Relaxed structures from a DFT study of InMe3 adsorbed on 4H-SiC(0001), with one OH on each top Si atom

They can include metastable forms and reference structures, such as a clean host or a free molecule. Learned potentials proposed many of the starting structures, and made any amorphous part.

A slab (C51H33InO12Si48), relaxed in r2SCAN+rVV10 with the first 36 atoms held:
145
Lattice="10.6518 0 0 -5.3259 9.2248 0 0 0 32" pbc="T T F"
H 0 0 5
H 5.326 0 5
H 2.663 1.538 5
H 7.989 1.538 5
H 0 3.075 5
H 5.326 3.075 5
H -2.663 4.613 5
H 2.663 4.613 5
H 0 6.15 5
H 5.326 6.15 5
H -2.663 7.688 5
H 2.663 7.688 5
C 0 0 6.098
C 5.326 0 6.098
C 2.663 1.537 6.098
C 7.989 1.537 6.098
C 0 3.075 6.098
C 5.326 3.075 6.098
C -2.663 4.612 6.098
C 2.663 4.612 6.098
C 0 6.15 6.098
C 5.326 6.15 6.098
C -2.663 7.687 6.098
C 2.663 7.687 6.098
Si 3.551 0 6.729
Si 8.877 0 6.729
Si 0.888 1.537 6.729
Si 6.213 1.537 6.729
Si -1.775 3.075 6.729
Si 3.551 3.075 6.729
Si 0.888 4.612 6.729
Si 6.213 4.612 6.729
Si -1.775 6.15 6.729
Si 3.551 6.15 6.729
Si -4.438 7.687 6.729
Si 0.888 7.687 6.729
C 3.551 0.001 8.616
C 8.877 0.001 8.617
C 0.887 1.537 8.618
C 6.214 1.536 8.617
C -1.775 3.076 8.617
C 3.551 3.076 8.616
C 0.888 4.611 8.617
C 6.215 4.611 8.617
C -1.775 6.151 8.617
C 3.551 6.151 8.616
C -4.438 7.687 8.617
C 0.888 7.685 8.617
Si 2.663 1.539 9.245
Si 7.989 1.539 9.246
Si -0.001 3.074 9.249
Si 5.327 3.073 9.245
Si -2.662 4.614 9.247
Si 2.664 4.613 9.244
Si 0 6.147 9.248
Si 5.327 6.149 9.245
Si -2.663 7.689 9.246
Si 2.664 7.688 9.245
Si -5.326 9.224 9.246
Si 0 9.222 9.245
C 2.662 1.542 11.127
C 7.989 1.541 11.13
C -0.001 3.073 11.135
C 5.327 3.07 11.127
C -2.661 4.616 11.132
C 2.664 4.616 11.126
C 0 6.144 11.133
C 5.327 6.146 11.128
C -2.663 7.692 11.13
C 2.664 7.691 11.127
C 0 9.219 11.127
C 5.326 9.221 11.13
Si 1.775 0.007 11.764
Si 7.101 0.004 11.763
Si 4.438 1.53 11.76
Si 9.764 1.532 11.767
Si 1.776 3.081 11.764
Si 7.102 3.081 11.764
Si -0.889 4.607 11.776
Si 4.439 4.606 11.76
Si -3.549 6.155 11.764
Si 1.778 6.154 11.761
Si -0.887 7.681 11.764
Si 4.439 7.682 11.763
C 4.443 1.52 13.647
C 4.445 4.596 13.649
C 1.785 6.164 13.648
C 1.78 0.017 13.655
C 7.106 0.013 13.653
C 9.769 1.522 13.66
C 1.782 3.092 13.653
C 7.107 3.091 13.655
C -0.884 4.599 13.682
C -3.543 6.165 13.656
C -0.882 7.673 13.656
C 4.445 7.672 13.654
Si 2.676 1.557 14.262
Si 7.997 1.553 14.262
Si 0.016 3.053 14.274
Si 5.335 3.054 14.258
Si -2.657 4.628 14.276
Si 2.678 4.631 14.263
Si 0.021 6.141 14.267
Si 5.336 6.131 14.256
Si -2.651 7.708 14.262
Si 2.676 7.704 14.264
Si -5.314 9.206 14.268
Si 0.012 9.21 14.264
O 2.791 1.629 15.91
O 8.092 1.628 15.906
O 0.15 2.982 15.916
O 5.426 2.976 15.904
O -2.669 4.719 15.946
O 2.792 4.703 15.909
O 0.217 6.114 15.9
O 5.465 6.052 15.904
O -2.537 7.777 15.909
O 2.801 7.779 15.909
O -5.206 9.133 15.915
O 0.122 9.159 15.911
H 7.135 5.119 16.234
H 7.275 1.937 16.328
H 1.997 1.996 16.33
H 4.62 2.622 16.312
H 2 5.069 16.331
H 4.686 5.684 16.349
H -3.34 8.112 16.339
H 1.989 8.083 16.345
H 4.646 8.782 16.336
H -0.695 8.874 16.347
H -0.591 2.57 16.384
H -0.556 6.073 16.479
H -1.31 7.121 18.127
H 9.142 1.738 18.177
H 5.837 4.013 18.166
In -2.099 4.457 18.476
H -0.028 2.62 18.62
H 6.098 5.709 18.619
H 0.138 6.182 18.578
C -0.936 6.293 18.732
C -1.103 2.546 18.785
C 6.414 4.681 18.805
H -1.264 2.277 19.833
H 6.186 4.44 19.845
H -1.092 6.574 19.778

A slab (C51H33InO12Si48), relaxed in r2SCAN+rVV10 with the first 36 atoms held:
145
Lattice="10.6518 0 0 -5.3259 9.2248 0 0 0 32" pbc="T T F"
H 0 0 5
H 5.326 0 5
H 2.663 1.538 5
H 7.989 1.538 5
H 0 3.075 5
H 5.326 3.075 5
H -2.663 4.613 5
H 2.663 4.613 5
H 0 6.15 5
H 5.326 6.15 5
H -2.663 7.688 5
H 2.663 7.688 5
C 0 0 6.098
C 5.326 0 6.098
C 2.663 1.537 6.098
C 7.989 1.537 6.098
C 0 3.075 6.098
C 5.326 3.075 6.098
C -2.663 4.612 6.098
C 2.663 4.612 6.098
C 0 6.15 6.098
C 5.326 6.15 6.098
C -2.663 7.687 6.098
C 2.663 7.687 6.098
Si 3.551 0 6.729
Si 8.877 0 6.729
Si 0.888 1.537 6.729
Si 6.213 1.537 6.729
Si -1.775 3.075 6.729
Si 3.551 3.075 6.729
Si 0.888 4.612 6.729
Si 6.213 4.612 6.729
Si -1.775 6.15 6.729
Si 3.551 6.15 6.729
Si -4.438 7.687 6.729
Si 0.888 7.687 6.729
C 3.552 0.001 8.617
C 8.876 0.001 8.617
C 0.888 1.536 8.616
C 6.214 1.536 8.617
C -1.776 3.075 8.618
C 3.551 3.076 8.617
C 0.888 4.611 8.616
C 6.214 4.611 8.617
C -1.775 6.15 8.617
C 3.551 6.152 8.617
C -4.438 7.686 8.616
C 0.888 7.686 8.617
Si 2.664 1.539 9.245
Si 7.988 1.538 9.249
Si 0 3.073 9.245
Si 5.326 3.073 9.247
Si -2.663 4.613 9.246
Si 2.663 4.614 9.245
Si 0 6.148 9.246
Si 5.326 6.148 9.245
Si -2.662 7.688 9.245
Si 2.663 7.69 9.248
Si -5.325 9.223 9.244
Si 0.001 9.223 9.247
C 2.664 1.542 11.127
C 7.988 1.539 11.135
C -0.001 3.07 11.127
C 5.326 3.071 11.13
C -2.663 4.615 11.129
C 2.663 4.617 11.127
C 0 6.145 11.129
C 5.327 6.146 11.127
C -2.662 7.691 11.128
C 2.663 7.693 11.133
C 0.002 9.22 11.132
C 5.327 9.221 11.125
Si 1.776 0.006 11.76
Si 7.1 0.005 11.776
Si 4.439 1.531 11.764
Si 9.765 1.531 11.763
Si 1.775 3.082 11.759
Si 7.102 3.08 11.767
Si -0.888 4.605 11.763
Si 4.438 4.607 11.763
Si -3.55 6.155 11.763
Si 1.776 6.155 11.764
Si -0.886 7.681 11.764
Si 4.441 7.682 11.761
C 1.782 0.016 13.649
C 1.78 3.091 13.647
C 4.448 7.673 13.648
C 7.104 0.012 13.682
C 4.444 1.521 13.655
C 9.771 1.52 13.652
C 7.106 3.09 13.66
C -0.883 4.595 13.655
C 4.443 4.599 13.653
C -3.544 6.165 13.654
C 1.78 6.163 13.656
C -0.88 7.672 13.656
Si 2.672 1.558 14.258
Si 8.005 1.558 14.273
Si 0.013 3.054 14.261
Si 5.335 3.058 14.263
Si -2.651 4.631 14.268
Si 2.675 4.627 14.264
Si 0.012 6.128 14.261
Si 5.339 6.133 14.264
Si -2.653 7.706 14.256
Si 2.684 7.695 14.267
Si -5.311 9.206 14.263
Si 0.006 9.208 14.276
O 2.762 1.636 15.903
O 8.141 1.629 15.915
O 0.128 2.983 15.909
O 5.43 2.983 15.907
O -2.543 4.704 15.915
O 2.785 4.677 15.911
O 0.124 6.059 15.909
O 5.464 6.057 15.91
O 2.879 7.722 15.901
O -2.524 7.785 15.904
O -5.196 9.134 15.909
O -0.007 9.117 15.946
H -0.856 8.719 16.233
H 1.955 1.99 16.311
H -0.666 2.616 16.329
H 4.613 2.675 16.33
H 1.968 4.96 16.348
H 7.309 5.055 16.336
H -0.679 5.723 16.337
H 4.652 5.753 16.345
H -3.303 8.155 16.348
H 4.662 8.769 16.331
H 7.399 2.036 16.386
H 2.105 7.753 16.48
H 1.318 6.697 18.111
H 3.181 0.618 18.159
H 6.515 2.854 18.18
In 5.89 0.143 18.476
H 7.986 1.951 18.616
H 2.776 7.61 18.582
H -1.907 8.149 18.633
C 1.7 7.513 18.727
C 6.913 2.039 18.785
C -1.578 9.175 18.807
H 3.522 0.208 19.844
H 6.759 2.31 19.833
H 1.532 7.225 19.769

A slab (C51H33InO12Si48), relaxed in r2SCAN+rVV10 with the first 36 atoms held:
145
Lattice="10.6518 0 0 -5.3259 9.2248 0 0 0 32" pbc="T T F"
H 0 0 5
H 5.326 0 5
H 2.663 1.538 5
H 7.989 1.538 5
H 0 3.075 5
H 5.326 3.075 5
H -2.663 4.613 5
H 2.663 4.613 5
H 0 6.15 5
H 5.326 6.15 5
H -2.663 7.688 5
H 2.663 7.688 5
C 0 0 6.098
C 5.326 0 6.098
C 2.663 1.537 6.098
C 7.989 1.537 6.098
C 0 3.075 6.098
C 5.326 3.075 6.098
C -2.663 4.612 6.098
C 2.663 4.612 6.098
C 0 6.15 6.098
C 5.326 6.15 6.098
C -2.663 7.687 6.098
C 2.663 7.687 6.098
Si 3.551 0 6.729
Si 8.877 0 6.729
Si 0.888 1.537 6.729
Si 6.213 1.537 6.729
Si -1.775 3.075 6.729
Si 3.551 3.075 6.729
Si 0.888 4.612 6.729
Si 6.213 4.612 6.729
Si -1.775 6.15 6.729
Si 3.551 6.15 6.729
Si -4.438 7.687 6.729
Si 0.888 7.687 6.729
C 3.551 0.001 8.616
C 8.877 0.001 8.617
C 0.887 1.537 8.618
C 6.214 1.536 8.617
C -1.775 3.076 8.618
C 3.551 3.076 8.616
C 0.887 4.611 8.617
C 6.215 4.611 8.617
C -1.775 6.151 8.617
C 3.551 6.151 8.616
C -4.438 7.687 8.617
C 0.888 7.685 8.617
Si 0 -0.001 9.246
Si 2.663 1.539 9.245
Si 7.989 1.539 9.246
Si -0.001 3.075 9.249
Si 5.327 3.073 9.245
Si -2.662 4.614 9.247
Si 2.663 4.614 9.245
Si -0.001 6.147 9.248
Si 5.327 6.149 9.245
Si -2.663 7.689 9.246
Si 2.664 7.689 9.245
Si 0 9.223 9.245
C 2.662 1.542 11.127
C 7.989 1.542 11.13
C -0.001 3.073 11.135
C 5.327 3.07 11.127
C -2.661 4.617 11.132
C 2.664 4.616 11.126
C -0.001 6.144 11.133
C 5.327 6.146 11.128
C -2.663 7.692 11.13
C 2.664 7.691 11.127
C 0 9.22 11.127
C 5.326 9.222 11.13
Si 1.775 0.007 11.764
Si 7.101 0.005 11.763
Si 4.438 1.531 11.76
Si 9.764 1.532 11.767
Si 1.776 3.082 11.764
Si 7.101 3.081 11.764
Si -0.889 4.607 11.776
Si 4.439 4.606 11.76
Si -3.549 6.156 11.764
Si 1.778 6.155 11.761
Si -0.887 7.682 11.764
Si 4.439 7.682 11.763
C 4.442 1.521 13.647
C 4.444 4.596 13.649
C 1.785 6.164 13.648
C 1.78 0.017 13.655
C 7.106 0.013 13.653
C 9.769 1.522 13.66
C 1.781 3.092 13.653
C 7.106 3.091 13.655
C -0.885 4.6 13.682
C -3.543 6.165 13.656
C -0.883 7.674 13.656
C 4.444 7.672 13.654
Si 2.676 1.558 14.262
Si 7.997 1.554 14.262
Si 0.016 3.054 14.274
Si 5.335 3.054 14.258
Si -2.657 4.629 14.276
Si 2.678 4.631 14.263
Si 0.02 6.141 14.267
Si 5.336 6.131 14.256
Si -2.651 7.708 14.261
Si 2.676 7.704 14.264
Si -5.314 9.206 14.268
Si 0.012 9.21 14.264
O 2.791 1.629 15.91
O 8.092 1.629 15.906
O 0.15 2.983 15.916
O 5.426 2.976 15.904
O -2.671 4.72 15.946
O 2.792 4.704 15.909
O 0.216 6.114 15.901
O 5.465 6.052 15.904
O -2.538 7.777 15.909
O 2.801 7.78 15.91
O -5.206 9.133 15.915
O 0.121 9.159 15.911
H 7.132 5.12 16.232
H 7.276 1.938 16.329
H 1.997 1.996 16.33
H 4.619 2.623 16.312
H 1.999 5.07 16.331
H 4.686 5.684 16.349
H -3.341 8.112 16.338
H 1.99 8.084 16.345
H 4.645 8.783 16.336
H -0.696 8.875 16.347
H -0.593 2.572 16.384
H -0.557 6.078 16.479
H -1.319 7.132 18.123
H 9.135 1.748 18.186
H 5.831 4.022 18.166
In -2.105 4.468 18.477
H -0.033 2.632 18.619
H 6.09 5.718 18.622
H 0.13 6.197 18.579
C -0.944 6.306 18.731
C -1.108 2.559 18.789
C 6.407 4.691 18.806
H -1.263 2.293 19.838
H 6.179 4.446 19.846
H -1.102 6.589 19.776

The free adsorbate (C3H9In), relaxed in r2SCAN+rVV10:
13
C3H9In
In 0.012 -0.003 -0.006
C 0.958 1.949 0.03
H 0.316 2.71 -0.413
H 1.913 1.935 -0.495
H 1.151 2.234 1.066
C 1.206 -1.813 -0.047
H 0.992 -2.419 0.835
H 2.273 -1.598 -0.074
H 0.945 -2.409 -0.923
C -2.153 -0.139 0.011
H -2.569 0.504 0.787
H -2.547 0.209 -0.947
H -2.496 -1.16 0.174
